Relaxed structures from a DFT study of the I2 stacking fault on (0001) in a random wurtzite Al0.833B0.167N alloy

They can include metastable forms and reference structures, such as a clean host or a free molecule. Learned potentials proposed many of the starting structures, and made any amorphous part.

The alloy (Al60B12N72), relaxed in r2SCAN:
144
Lattice="9.0563 -5.2287 0 0 10.4573 0 1.5094 -0.8714 14.6167" pbc="T T T"
Al 9.03 -1.752 0.243
Al 3.001 3.502 0.248
Al 1.574 6.179 0.237
B 3.037 8.664 0.224
Al 7.55 -4.321 0.315
Al 1.586 0.764 0.329
Al 4.536 0.797 0.295
Al 7.512 0.852 0.315
Al 6.04 3.5 0.329
Al 4.465 6.267 0.298
Al 0.12 8.728 0.32
B 5.998 -1.792 0.357
N 6.019 -1.757 1.95
N 9.069 -1.763 2.128
N 2.977 3.465 2.109
N 2.886 8.606 2.083
N 1.558 0.631 2.201
N 4.568 0.866 2.153
N 7.614 0.903 2.168
N 6.038 3.495 2.19
N 9.249 3.597 2.204
N 7.52 6.076 2.178
N 1.66 6.215 2.164
N 4.299 6.25 2.175
Al 4.489 -0.918 2.637
Al 9.093 -3.56 2.736
Al 7.504 -0.877 2.7
Al 3.034 1.705 2.735
Al 1.509 4.409 2.718
Al 4.472 4.409 2.705
B 2.95 7.035 2.686
Al 5.97 6.974 2.691
B 1.54 9.528 2.711
Al 6.086 1.726 2.839
Al 9.124 1.816 2.779
Al 7.598 4.317 2.783
N 1.581 -0.872 4.361
N 2.973 7.037 4.361
N 9.047 -3.533 4.617
N 4.731 -0.769 4.563
N 7.368 -0.815 4.622
N 3.081 1.783 4.607
N 4.508 4.343 4.574
N 1.428 4.396 4.582
N 6.029 6.904 4.575
N 6.216 1.655 4.75
N 8.891 1.857 4.692
N 7.547 4.121 4.675
Al 4.525 -2.58 5.095
Al 3.1 0.002 5.11
Al 2.99 5.285 5.108
Al 1.467 7.893 5.15
Al 7.507 -2.622 5.192
B 6.084 -0.004 5.183
Al 8.94 0.048 5.195
Al 1.52 2.617 5.194
Al 4.65 2.601 5.237
Al 6.046 5.129 5.22
Al 9.09 5.117 5.178
B 7.574 2.609 5.263
N 6.033 -0.024 6.844
N 3.053 -0.001 6.978
N 7.569 2.766 6.998
N 2.98 5.287 6.985
N 4.464 7.826 6.957
N 7.524 -2.701 7.067
N 9.015 -0.009 7.055
N 1.544 2.576 7.069
N 4.731 2.707 7.13
N 6.008 5.041 7.12
N 9.097 5.03 7.087
N 1.349 7.961 7.079
Al 7.493 0.94 7.547
Al 5.98 -1.772 7.604
Al 9.053 -1.777 7.647
Al 4.558 0.875 7.622
Al 3.074 3.532 7.618
B 6.032 3.531 7.637
B 9.032 3.502 7.594
Al 7.557 5.959 7.648
Al 4.511 6.108 7.635
Al 1.453 6.15 7.632
Al 3.007 -1.715 7.685
Al 1.558 0.799 7.677
N 9.056 3.465 9.242
N 5.996 3.518 9.286
N 7.441 0.823 9.435
N 5.851 -1.868 9.519
N 9.064 -1.795 9.506
N 4.367 0.784 9.535
N 3.032 3.567 9.461
N 1.512 6.116 9.496
N 7.569 6.059 9.496
N 4.493 6.327 9.502
N 3.17 -1.657 9.597
N 1.713 0.748 9.575
Al 7.513 2.633 9.928
Al 9.028 -0.005 10.043
Al 4.488 2.619 10.041
Al 9.109 5.183 10.032
Al 1.543 7.893 10.009
Al 7.497 -2.641 10.052
Al 5.925 -0.087 10.089
B 3.081 -0.044 10.107
Al 1.592 2.61 10.109
Al 3.054 5.292 10.144
Al 5.978 5.288 10.053
B 4.545 7.805 10.099
N 3.048 -0.039 11.715
N 4.534 7.63 11.748
N 7.47 2.681 11.831
N 9.044 -5.199 11.911
N 7.558 -2.595 11.894
N 5.997 -0.049 11.945
N 9.062 0.018 11.91
N 1.497 7.844 11.881
N 4.368 2.732 11.961
N 1.697 2.764 12.007
N 3.185 5.181 12.039
N 5.867 5.36 11.965
Al 1.581 0.891 12.441
Al 3.092 8.647 12.382
Al 7.508 -4.306 12.527
Al 5.995 -1.85 12.534
Al 9.059 -1.733 12.526
Al 4.482 0.899 12.456
Al 7.518 0.894 12.461
B 3.07 3.544 12.545
Al 9.042 3.49 12.494
Al 5.947 3.577 12.508
Al 1.56 6.082 12.498
B 4.535 6.127 12.463
N 3.012 3.535 14.16
N 4.528 6.318 14.151
N 3.271 -1.857 14.294
N 1.582 0.814 14.321
N 4.538 0.855 14.318
N 7.524 0.881 14.319
N 7.552 -4.169 14.42
N 8.847 -1.84 14.407
N 9.1 3.492 14.356
N 6.045 3.588 14.369
N 1.495 6.097 14.356
N 6.002 -1.942 14.456

The alloy (Al60B12N72), relaxed in r2SCAN:
144
Lattice="9.0563 -5.2287 0 0 10.4573 0 -1.5094 -0.8714 14.6122" pbc="T T T"
Al -0.016 3.487 0.221
Al 1.583 6.168 0.222
B 3.03 8.653 0.245
Al 7.556 -4.293 0.305
Al 1.599 0.773 0.335
Al 4.531 0.794 0.296
Al 7.498 0.867 0.325
Al 3.01 3.488 0.273
Al 6.044 3.523 0.323
Al 4.466 6.252 0.31
Al 0.133 8.743 0.33
B 5.963 -1.781 0.367
N 5.984 -1.745 1.974
N 2.881 -1.876 2.051
N 4.556 0.845 2.149
N 2.999 3.419 2.147
N 0.036 3.498 2.089
N 1.682 6.183 2.137
N 7.545 -4.312 2.159
N 1.583 0.644 2.211
N 7.57 0.94 2.185
N 6.061 3.547 2.179
N 4.314 6.205 2.196
N 0.222 8.85 2.227
Al 4.411 -0.934 2.648
Al 7.513 -0.873 2.646
Al 5.97 -3.473 2.697
B 1.586 -0.895 2.717
Al 0.072 1.72 2.722
Al 1.535 4.391 2.723
Al 7.627 4.396 2.747
Al 0.088 7.035 2.719
B 2.969 6.963 2.686
Al 3.062 1.663 2.828
Al 6.011 1.789 2.805
Al 4.481 4.363 2.763
N 1.722 -0.778 4.417
N 2.995 6.927 4.364
N 7.451 -0.873 4.537
N 5.998 -3.529 4.585
N 4.354 -0.814 4.586
N 0.083 1.775 4.595
N 1.483 4.343 4.583
N 7.603 4.382 4.605
N -0.05 7.014 4.586
N 3.199 1.654 4.733
N 5.858 1.862 4.716
N 4.5 4.138 4.664
Al 4.455 -2.622 5.126
Al 0.127 0.001 5.131
B 3.085 -0.001 5.123
Al 1.538 7.89 5.061
Al 7.551 -2.644 5.167
Al 5.922 0.031 5.175
Al 1.641 2.601 5.239
Al 6.027 5.137 5.229
Al -0.055 5.237 5.153
Al 3.012 5.173 5.179
B 4.539 2.614 5.261
Al 7.48 2.659 5.26
N 3.015 -0.032 6.805
N 1.479 7.827 6.936
N 4.494 -2.713 7.016
N 7.582 -2.675 7.049
N 0.071 -0.007 6.996
N 5.997 -0.021 7.04
N 4.526 2.773 7.003
N -0.05 5.257 7.02
N 1.718 2.703 7.127
N 6.064 5.034 7.129
N 2.985 5.058 7.093
N 7.375 2.721 7.155
Al 4.474 0.935 7.527
Al 2.975 -1.77 7.592
Al 6.029 -1.795 7.62
Al 1.562 0.874 7.627
Al 0.053 3.506 7.627
B 3.025 3.53 7.617
B 6.014 3.508 7.637
Al 1.487 6.106 7.626
Al 7.609 -4.447 7.676
Al 7.484 0.899 7.659
Al 4.523 5.966 7.652
Al 0.01 8.732 7.689
N 2.976 3.525 9.278
N 6.026 3.466 9.266
N 4.419 0.82 9.421
N 2.836 -1.866 9.511
N 6.038 -1.803 9.487
N 1.355 0.784 9.538
N 7.541 0.876 9.517
N 0.007 3.555 9.467
N 4.541 6.066 9.498
N 1.466 6.328 9.496
N 7.753 -4.487 9.576
N 0.159 8.792 9.6
Al 4.485 2.631 9.929
Al 6 -0.014 10.045
Al 1.471 2.618 10.037
Al 7.579 2.661 10.01
Al 6.083 5.189 10.031
Al 4.475 -2.639 10.056
Al 7.623 -2.624 10.109
Al 2.91 -0.089 10.089
B 0.067 -0.045 10.108
Al 0.033 5.284 10.145
Al 2.952 5.291 10.051
B 1.52 7.807 10.094
N 0.032 -0.04 11.712
N 1.517 7.63 11.748
N 4.45 2.681 11.834
N 4.539 -2.592 11.895
N 2.98 -0.051 11.943
N 6.038 0.018 11.915
N 7.536 2.616 11.885
N 6.022 5.264 11.912
N 7.729 -2.463 12.009
N 1.349 2.732 11.951
N 0.166 5.181 12.042
N 2.846 5.36 11.962
Al 7.622 -4.338 12.433
Al 1.465 0.902 12.45
Al 0.076 8.648 12.383
Al 2.974 -1.851 12.535
Al 6.035 -1.73 12.534
Al 4.495 0.897 12.465
Al 7.595 0.854 12.501
B 0.06 3.542 12.541
Al 6.025 3.494 12.493
Al 2.923 3.576 12.506
B 1.519 6.128 12.464
Al 4.483 6.154 12.527
N 0.01 3.528 14.15
N 1.515 6.314 14.151
N 0.257 -1.852 14.294
N -1.424 0.821 14.31
N 1.525 0.856 14.307
N 4.497 0.896 14.323
N 4.522 -4.163 14.422
N 5.823 -1.829 14.419
N 7.533 0.873 14.37
N 6.091 3.508 14.359
N 3.02 3.584 14.364
N 2.988 -1.944 14.455

The alloy (Al60B12N72), relaxed in r2SCAN:
144
Lattice="9.0563 -5.2287 0 0 10.4573 0 0 1.7429 14.6129" pbc="T T T"
Al 9.053 -1.745 0.228
Al 1.581 6.171 0.22
Al 7.553 -4.302 0.305
Al 1.592 0.767 0.335
Al 4.529 0.783 0.284
Al 7.497 0.85 0.323
Al 3.024 3.509 0.271
Al 6.043 3.518 0.322
Al 4.471 6.253 0.312
B 3.019 8.64 0.259
Al 0.105 8.743 0.328
B 5.991 -1.804 0.365
N 6.019 -1.778 1.971
N 2.873 8.561 2.035
N 4.544 0.817 2.136
N 0.073 3.497 2.103
N 3.041 3.474 2.142
N 1.677 6.198 2.13
N 1.569 0.647 2.217
N 7.567 0.904 2.184
N 6.059 3.525 2.178
N 7.542 6.135 2.161
N 4.322 6.216 2.195
N 0.15 8.852 2.224
Al 4.438 -0.982 2.603
Al 7.537 -0.903 2.667
Al 0.064 1.714 2.721
Al 1.569 4.42 2.733
Al 0.073 7.026 2.706
B 2.967 6.991 2.673
Al 5.977 6.954 2.731
B 1.47 9.567 2.731
Al 3.07 1.716 2.755
Al 6.006 1.757 2.779
Al 4.535 4.396 2.813
Al 7.565 4.41 2.808
N 2.997 6.96 4.345
N 1.496 9.611 4.366
N 4.519 -0.967 4.518
N 7.504 -0.941 4.571
N 0.073 1.763 4.585
N 8.983 1.764 4.574
N 3.232 1.871 4.635
N 1.566 4.404 4.605
N 6.019 6.739 4.642
N 5.867 1.815 4.675
N 4.709 4.29 4.738
N 7.388 4.47 4.713
Al 3.036 0.021 5.088
Al 4.505 7.732 5.149
Al 1.506 7.858 5.057
Al 7.54 -2.725 5.218
Al 5.979 -0.02 5.17
Al 9.038 -0.017 5.173
Al 1.606 2.646 5.191
B 4.583 2.625 5.221
Al 7.453 2.656 5.214
Al 3.135 5.246 5.18
Al 9.028 5.255 5.207
B 6.051 5.223 5.251
N 4.535 2.61 6.867
N 1.486 7.884 6.947
N 2.958 -0.017 6.951
N 1.56 2.631 7.037
N 6.051 5.385 6.993
N 7.57 -2.813 7.118
N 6.003 -0.092 7.051
N 7.519 2.602 7.07
N 0.017 5.177 7.054
N 3.217 5.341 7.086
N 8.906 5.331 7.118
N 4.483 7.65 7.069
Al 6.023 -1.886 7.64
Al 7.533 0.828 7.643
Al 4.47 0.851 7.603
Al 3.064 3.515 7.636
Al 9.02 3.518 7.639
Al 6 3.561 7.556
Al 1.554 6.135 7.599
B 4.52 6.149 7.606
B 7.517 6.117 7.613
Al 3.001 8.717 7.619
Al 1.508 0.903 7.7
Al 0.041 3.411 7.692
N 4.48 6.135 9.268
N 7.541 6.077 9.251
N 5.935 3.44 9.442
N 1.517 6.178 9.447
N 6.045 -1.784 9.489
N 4.338 0.751 9.519
N 7.548 0.815 9.504
N 2.864 3.41 9.546
N 0.008 8.721 9.502
N 2.978 8.941 9.491
N 1.664 0.956 9.607
N 0.199 3.364 9.587
Al 5.995 5.25 9.928
Al 7.59 -2.657 10.028
Al 7.519 2.606 10.046
Al 2.975 5.241 10.04
Al 4.459 7.903 10.049
Al 0.033 10.503 10.009
B 3.03 -0.034 10.098
Al 5.981 -0.028 10.053
Al 4.418 2.53 10.095
B 1.574 2.574 10.115
Al 0.079 5.226 10.11
Al 1.546 7.901 10.145
N 3.022 -0.215 11.75
N 1.541 2.575 11.719
N 5.957 5.296 11.829
N 7.53 -2.581 11.906
N 6.047 0.02 11.893
N 7.551 2.632 11.916
N 9.042 5.227 11.883
N 4.486 2.562 11.953
N 2.858 5.349 11.952
N 0.187 5.38 12.007
N 1.673 7.795 12.041
N 4.355 7.974 11.957
Al 1.581 0.803 12.388
Al 0.071 3.505 12.433
Al 5.993 -1.693 12.523
Al 4.483 0.757 12.54
Al 7.547 0.88 12.53
Al 2.972 3.519 12.458
Al 6.006 3.51 12.463
Al 7.531 6.108 12.487
B 1.569 6.157 12.543
Al 4.435 6.193 12.502
Al 0.047 8.696 12.505
B 3.028 8.741 12.466
N 3.023 8.923 14.148
N 1.522 6.145 14.15
N 1.754 0.755 14.302
N 0.082 3.432 14.312
N 3.029 3.477 14.321
N 6.007 3.503 14.324
N 7.59 6.121 14.346
N 6.037 -1.556 14.413
N 7.343 0.771 14.415
N 9.036 3.484 14.373
N 4.54 6.204 14.354
N 4.5 0.661 14.46

The alloy (Al60B12N72), relaxed in r2SCAN:
144
Lattice="9.0563 -5.2287 0 0 10.4573 0 -1.5094 0.8714 14.6669" pbc="T T T"
Al 4.521 0.793 0.246
Al 0.005 3.473 0.219
Al 1.597 6.183 0.225
Al 7.557 -4.321 0.3
B 6.051 -1.811 0.342
Al 1.605 0.758 0.332
Al 7.501 0.866 0.319
Al 3.021 3.5 0.253
Al 6.039 3.509 0.282
Al 4.475 6.28 0.302
Al 0.129 8.722 0.318
N 5.997 -1.725 1.925
N 4.549 0.854 2.089
N 3.027 3.438 2.13
N 0.05 3.47 2.095
N 6.033 3.515 2.121
N 1.697 6.189 2.141
N 1.562 0.625 2.219
N 7.573 0.94 2.183
N 7.502 6.105 2.161
N 4.318 6.25 2.183
N 0.171 8.819 2.211
N 2.854 8.6 2.399
Al 7.536 -0.87 2.649
Al 5.958 -3.439 2.703
Al 4.444 -0.889 2.672
Al 0.031 1.667 2.726
Al 1.561 4.388 2.72
Al 4.515 4.405 2.741
Al 0.112 7.013 2.735
Al 3.055 1.666 2.776
Al 5.991 1.782 2.808
Al 7.554 4.342 2.763
B 2.971 7.037 2.77
B 1.538 9.472 2.796
N 3.046 6.932 4.413
N 1.452 9.57 4.412
N 7.529 -0.856 4.522
N 5.987 -3.435 4.578
N 4.567 -0.61 4.6
N -0.037 1.681 4.595
N 7.34 4.215 4.645
N 1.554 4.305 4.578
N 4.684 4.268 4.634
N 0.023 6.939 4.6
N 3.18 1.664 4.677
N 5.869 1.868 4.729
Al 3.04 -1.711 4.983
Al 1.535 0.834 5.137
Al 7.484 0.915 5.14
Al -0.021 3.466 5.145
Al -0.041 8.705 5.143
Al 6.007 -1.671 5.181
B 4.524 0.945 5.206
Al 3.091 3.467 5.228
B 5.973 3.517 5.209
Al 4.524 6.045 5.194
Al 7.447 6.032 5.205
Al 1.577 6.074 5.17
N 4.514 0.914 6.863
N 6.009 3.656 6.916
N 3.052 8.687 6.907
N 1.482 0.89 7.015
N 7.563 0.903 7.006
N -0.041 3.474 7.02
N 0.025 8.731 7.014
N 6.033 -1.772 7.051
N 2.986 3.669 7.129
N 4.506 5.907 7.118
N 1.727 6.027 7.079
N 7.338 5.981 7.106
Al 3.005 -0.028 7.57
Al 6.031 0.01 7.582
Al 4.523 2.681 7.559
Al 7.515 2.68 7.573
Al 0.051 5.249 7.601
B 3.039 5.201 7.64
B 5.976 5.175 7.576
Al 4.519 7.743 7.597
Al 1.555 7.854 7.604
Al 7.533 -2.678 7.675
Al 1.478 2.644 7.668
Al -0.024 10.468 7.696
N 6.032 5.175 9.244
N 2.964 5.243 9.311
N 4.467 2.548 9.446
N 2.861 -0.133 9.511
N 6.041 -0.042 9.468
N 7.547 2.631 9.463
N 0.005 5.294 9.458
N 4.542 7.798 9.469
N 1.491 8.057 9.487
N 7.731 -2.737 9.584
N 0.143 0.079 9.61
N 1.338 2.536 9.572
Al 4.489 4.361 9.956
Al 7.575 4.393 10.023
Al 6.077 6.91 10.032
Al 4.498 -0.908 10.054
Al 7.617 -0.878 10.118
B 0.054 1.709 10.116
Al 2.916 1.658 10.073
Al 6.034 1.728 10.068
Al 1.457 4.367 10.081
Al 0.036 7.033 10.12
Al 2.964 7.018 10.055
B 1.539 9.537 10.075
N 0.023 1.708 11.726
N 1.522 9.367 11.729
N 6.019 -3.463 11.92
N 4.566 -0.857 11.898
N 2.983 1.706 11.933
N 6.061 1.753 11.935
N 7.53 4.342 11.893
N 4.453 4.419 11.859
N 7.736 -0.725 12.028
N 1.348 4.478 11.986
N 0.176 6.925 12.031
N 2.858 7.098 11.962
Al 0.065 10.393 12.341
B 1.523 7.845 12.424
Al 4.491 -2.566 12.544
Al 7.615 -2.602 12.462
Al 2.994 -0.092 12.466
Al 1.461 2.643 12.469
Al 4.508 2.632 12.472
Al 7.612 2.588 12.53
Al 6.029 5.229 12.515
Al 2.928 5.321 12.529
Al 6.054 0.008 12.56
B 0.065 5.282 12.563
N 1.528 8.068 14.118
N 0.015 5.285 14.184
N 0.264 -0.125 14.275
N -1.426 2.547 14.348
N 1.514 2.605 14.331
N 4.502 2.619 14.329
N 4.543 -2.418 14.443
N 2.931 -0.19 14.391
N 7.543 2.603 14.397
N 6.097 5.236 14.377
N 3.025 5.351 14.387
B 1.571 -0.9 14.508
N 5.836 -0.099 14.451

The alloy (Al60B12N72), relaxed in r2SCAN:
144
Lattice="9.0563 -5.2287 0 0 10.4573 0 0 -1.7429 14.6686" pbc="T T T"
Al 4.522 0.788 0.237
Al 0.006 3.479 0.22
Al 1.597 6.182 0.226
Al 7.56 -4.325 0.303
B 6.05 -1.806 0.342
Al 1.607 0.751 0.33
Al 7.5 0.862 0.306
Al 3.024 3.499 0.255
Al 6.043 3.509 0.28
Al 4.475 6.278 0.313
Al 0.128 8.722 0.313
N 5.998 -1.716 1.93
N 4.548 0.84 2.078
N 3.036 3.433 2.132
N 0.055 3.484 2.101
N 6.042 3.506 2.12
N 1.695 6.19 2.146
N 7.511 -4.363 2.165
N 1.56 0.614 2.215
N 7.571 0.933 2.165
N 4.324 6.247 2.199
N 0.166 8.815 2.205
N 2.844 -1.853 2.413
Al 5.974 -3.431 2.687
Al 4.436 -0.891 2.689
Al 7.538 -0.86 2.667
Al 0.043 1.674 2.706
Al 1.578 4.388 2.731
Al 4.53 4.392 2.748
Al 0.097 7.012 2.723
B 1.518 -1 2.802
Al 3.054 1.653 2.757
Al 5.993 1.766 2.785
Al 7.556 4.33 2.785
B 2.958 7.049 2.779
N 1.407 -0.909 4.44
N 3.031 6.949 4.408
N 9.052 -3.519 4.561
N 6.026 -3.405 4.552
N 7.535 -0.828 4.555
N 4.549 -0.603 4.638
N 3.179 1.633 4.644
N 9.044 1.708 4.576
N 1.602 4.303 4.599
N 4.714 4.258 4.647
N 5.852 1.838 4.697
N 7.33 4.198 4.679
Al 3.009 -1.7 5.012
Al 1.532 0.821 5.121
Al 0.006 3.485 5.136
Al 1.541 6.093 5.143
Al 4.546 6.082 5.11
Al 7.498 -4.404 5.161
Al 6.004 -1.651 5.192
Al 7.468 0.946 5.186
B 4.515 0.973 5.199
Al 3.156 3.411 5.209
B 5.97 3.398 5.232
Al 8.966 3.436 5.206
N 2.978 -1.724 6.943
N 4.496 1.058 6.929
N 7.538 -4.396 7.039
N 1.468 0.846 6.997
N 5.994 3.302 6.951
N 0.008 3.514 7.007
N 1.537 6.101 7.02
N 4.548 6.092 6.98
N 6.012 -1.693 7.069
N 7.529 1.054 7.086
N 3.218 3.404 7.089
N 8.869 3.365 7.11
B 4.552 2.589 7.514
Al 4.471 -2.629 7.624
Al 7.547 -2.625 7.624
Al 3.008 0.031 7.591
Al 9.043 0.05 7.623
Al 5.988 0.108 7.603
Al 1.556 2.618 7.598
B 7.514 2.563 7.592
Al 6.027 5.101 7.563
Al 3.056 5.225 7.631
Al 9.046 -5.294 7.672
Al 1.497 7.853 7.678
N 4.491 2.614 9.256
N 7.535 2.606 9.25
N 6.05 5.177 9.447
N 4.349 -2.746 9.544
N 7.56 -2.664 9.501
N 2.858 -0.076 9.528
N 5.952 -0.035 9.482
N 1.517 2.679 9.455
N 0.002 5.244 9.498
N 2.996 5.435 9.504
N 0.19 -0.111 9.58
N 1.649 7.928 9.599
Al 6.001 1.772 9.964
Al 7.59 4.321 10.038
Al 4.478 4.389 10.039
Al 0.023 7.023 10.02
Al 6.001 -3.53 10.051
B 1.566 -0.902 10.093
Al 4.414 -0.948 10.084
Al 7.529 -0.881 10.076
Al 0.083 1.737 10.132
Al 2.982 1.75 10.051
Al 1.547 4.411 10.138
B 3.048 6.917 10.093
N 1.538 -0.9 11.714
N 3.024 6.748 11.736
N 6.07 -3.476 11.897
N 4.487 -0.906 11.942
N 7.564 -0.859 11.942
N 9.037 1.736 11.892
N 5.964 1.818 11.865
N 7.533 4.393 11.925
N 0.196 1.892 12.038
N 2.864 1.864 11.972
N 1.685 4.306 12.041
N 4.368 4.481 11.956
Al 1.573 7.784 12.338
B 3.032 5.226 12.425
Al 4.501 -2.707 12.463
Al 0.075 0.017 12.467
Al 2.969 0.035 12.47
Al 6.013 0.025 12.47
Al 7.539 2.625 12.515
Al 4.436 2.71 12.532
Al 0.063 5.207 12.527
Al 7.56 -2.608 12.556
B 1.578 2.67 12.564
Al 5.997 5.277 12.551
N 3.04 5.45 14.123
N 1.53 2.669 14.187
N 3.021 -0.009 14.333
N 6.009 0.007 14.327
N 1.775 7.716 14.27
N 4.442 -2.809 14.388
N 7.344 -2.717 14.446
N 0.087 -0.066 14.356
N 9.054 -0.011 14.395
N 7.608 2.623 14.375
N 4.535 2.737 14.391
N 6.052 -5.034 14.454
B 3.083 6.941 14.499

The alloy (Al60B12N72), relaxed in r2SCAN:
144
Lattice="9.0563 -5.2287 0 0 10.4573 0 1.5094 0.8714 14.668" pbc="T T T"
Al 9.062 -1.757 0.215
Al 4.521 0.793 0.246
Al 1.595 6.185 0.228
Al 7.562 -4.322 0.292
B 6.055 -1.809 0.341
Al 1.604 0.754 0.331
Al 7.5 0.866 0.315
Al 3.021 3.496 0.26
Al 6.039 3.509 0.281
Al 4.475 6.282 0.304
Al 0.127 8.723 0.315
N 6.004 -1.722 1.924
N 9.108 -1.761 2.091
N 4.546 0.85 2.09
N 3.026 3.428 2.14
N 6.032 3.514 2.121
N 1.558 0.614 2.212
N 7.569 0.94 2.178
N 9.222 3.592 2.205
N 7.514 6.101 2.15
N 1.69 6.194 2.152
N 4.322 6.253 2.189
N 2.851 8.598 2.39
Al 9.095 -3.564 2.726
Al 4.444 -0.895 2.669
Al 7.544 -0.865 2.653
Al 9.15 1.797 2.737
Al 1.558 4.387 2.716
Al 4.515 4.404 2.738
Al 5.979 7.019 2.688
Al 3.043 1.643 2.778
Al 5.988 1.78 2.81
Al 7.553 4.342 2.764
B 2.972 7.045 2.77
B 1.531 9.469 2.793
N 3.052 6.942 4.423
N 1.442 9.556 4.414
N 7.554 -0.84 4.53
N 9.038 -3.545 4.595
N 4.571 -0.623 4.596
N 9.038 1.748 4.603
N 7.326 4.217 4.647
N 1.557 4.315 4.57
N 4.678 4.273 4.634
N 6.042 7.029 4.555
N 3.151 1.615 4.678
N 5.855 1.869 4.733
Al 3.037 8.754 5
Al 1.536 6.101 5.124
Al 9.057 -1.765 5.157
Al 6.029 -1.666 5.159
Al 1.504 0.792 5.187
B 4.512 0.929 5.209
Al 7.466 0.924 5.169
Al 3.089 3.421 5.177
B 5.961 3.52 5.208
Al 8.996 3.507 5.177
Al 7.487 6.021 5.223
Al 4.575 6.076 5.151
N 4.5 0.89 6.848
N 5.992 3.664 6.943
N 3.036 8.705 6.931
N 6.077 -1.754 7.015
N 9.056 -1.788 7.043
N 2.983 3.467 7.034
N 1.539 6.126 6.996
N 1.317 0.732 7.098
N 7.526 0.913 7.054
N 9.044 3.669 7.079
N 7.52 5.903 7.13
N 4.723 6.032 7.062
Al 7.548 -2.722 7.626
Al 3.014 -0.006 7.623
Al 5.984 -0.006 7.613
Al 9.067 -0.007 7.613
Al 4.519 2.63 7.587
Al 7.499 2.714 7.59
Al 3.075 5.236 7.608
B 6.052 5.199 7.57
B 9.014 5.173 7.638
Al 4.553 7.849 7.606
Al 1.507 7.893 7.6
Al 1.505 2.535 7.673
N 5.977 5.221 9.272
N 9.058 5.208 9.279
N 7.562 -2.659 9.491
N 5.855 -0.123 9.531
N 9.07 -0.045 9.493
N 4.367 2.524 9.52
N 7.463 2.58 9.473
N 3.025 5.291 9.462
N 1.519 7.857 9.48
N 4.497 8.053 9.487
N 3.173 0.075 9.563
N 1.7 2.494 9.581
Al 7.508 4.384 9.969
Al 5.975 7.008 10.042
Al 1.55 9.631 10.016
Al 9.105 -3.529 10.055
B 4.548 -0.917 10.074
Al 7.509 -0.902 10.057
B 3.08 1.705 10.083
Al 5.928 1.668 10.083
Al 9.044 1.739 10.067
Al 1.588 4.349 10.129
Al 4.479 4.351 10.059
Al 3.056 7.025 10.134
N 4.532 -1.092 11.729
N 3.051 1.706 11.706
N 9.045 -3.452 11.934
N 7.578 -0.852 11.9
N 5.999 1.71 11.941
N 9.077 1.759 11.936
N 7.471 4.432 11.867
N 1.498 9.577 11.888
N 1.703 4.505 12.035
N 4.369 4.473 11.976
N 3.194 6.921 12.039
N 5.873 7.096 11.957
Al 3.085 -0.061 12.347
B 4.538 7.843 12.424
Al 7.506 -2.563 12.543
Al 6.006 -0.09 12.468
Al 1.589 2.628 12.461
Al 4.479 2.644 12.472
Al 7.524 2.639 12.472
Al 9.051 5.235 12.514
Al 5.942 5.323 12.533
Al 1.574 7.821 12.528
Al 9.071 0.011 12.556
B 3.085 5.282 12.564
N 4.546 8.067 14.122
N 3.038 5.284 14.189
N 3.282 -0.125 14.274
N 1.599 2.546 14.345
N 4.531 2.605 14.334
N 7.518 2.621 14.329
N 7.562 -2.418 14.445
N 5.948 -0.189 14.393
N 8.856 -0.099 14.447
N 9.116 5.234 14.374
N 6.04 5.351 14.392
N 1.505 7.832 14.396
B 4.589 -0.901 14.515
